Crystal record: Y8Ti (I4/mmm)

The starting structure is a guess, made by putting other elements into a known structure and scaling its cell.

How was it computed?
Our DFT code relaxed the cell in r2SCAN, with our DFT code's soft PAW datasets, plane waves to 500 eV, Gaussian smearing of 0.1 eV. That geometry also served for the hybrid HSE06 (our DFT code). A copy was also relaxed with PBEsol (our DFT code).

Computing times, on virtual CPUs of a shared Intel Xeon server
Method | k-points | One run
r2SCAN (our DFT code) | 7×7×7 | 1.9 min on 1 CPU
r2SCAN (VASP) | 7×7×7 | not given
PBEsol (our DFT code) | 7×7×7 | 51 s on 1 CPU
r2SCAN+D3(BJ)-ATM+SOC (our DFT code) | 7×7×7 | 2.4 min on 2 CPUs
HSE06 (our DFT code) | 7×7×7 | 65 s on 12 CPUs
One run is the wall time to compute the 9-atom cell from scratch, at fixed geometry with those k-points, plus any analysis of its bands, orbitals and charges, which differs between methods.

HSE06 tends to make a metal's bands too wide and its moments too large, so a GGA is often nearer to measurement. The density of states is a broadened average over interpolated bands, and can be 20% or more from the value at the Fermi level itself.

Where are the atoms?
The crystal is tetragonal (I4/mmm). Its primitive cell in extended XYZ format, in Å:
9
Lattice="-5.3146 5.3146 2.4687 5.3146 -5.3146 2.4687 5.3146 5.3146 -2.4687" pbc="T T T"
Ti 0 0 0
Y 3.641 3.641 0
Y 1.673 1.673 2.469
Y 1.673 -1.673 2.469
Y -1.673 1.673 2.469
Y 3.444 0 0
Y 7.185 0 0
Y 0 3.444 0
Y 0 7.185 0

What does the calculation predict?
Property | Method and value
Formation energy (eV/atom) | r2SCAN gives 0.138, PBEsol gives 0.109
Volume per atom (Å³) | r2SCAN gives 30.99, PBEsol gives 28.89
Bulk modulus (GPa) | PBEsol gives 45
Density of states at E_F (states/eV per atom) | r2SCAN gives 1.52, HSE06 gives 1.21, PBEsol gives 1.42
Shear modulus (GPa) | PBEsol gives 24
Debye temperature from elasticity (K) | PBEsol gives 243

It has no band gap in r2SCAN. It has none in HSE06 either. The machine-learned potential PET-MAD-S 1.6 disagrees on the Debye temperature from elasticity, giving 178 K.

What is known of its stability?
At 0 K, PBEsol finds no imaginary vibration at the zone centre. In r2SCAN it is unstable against its elements.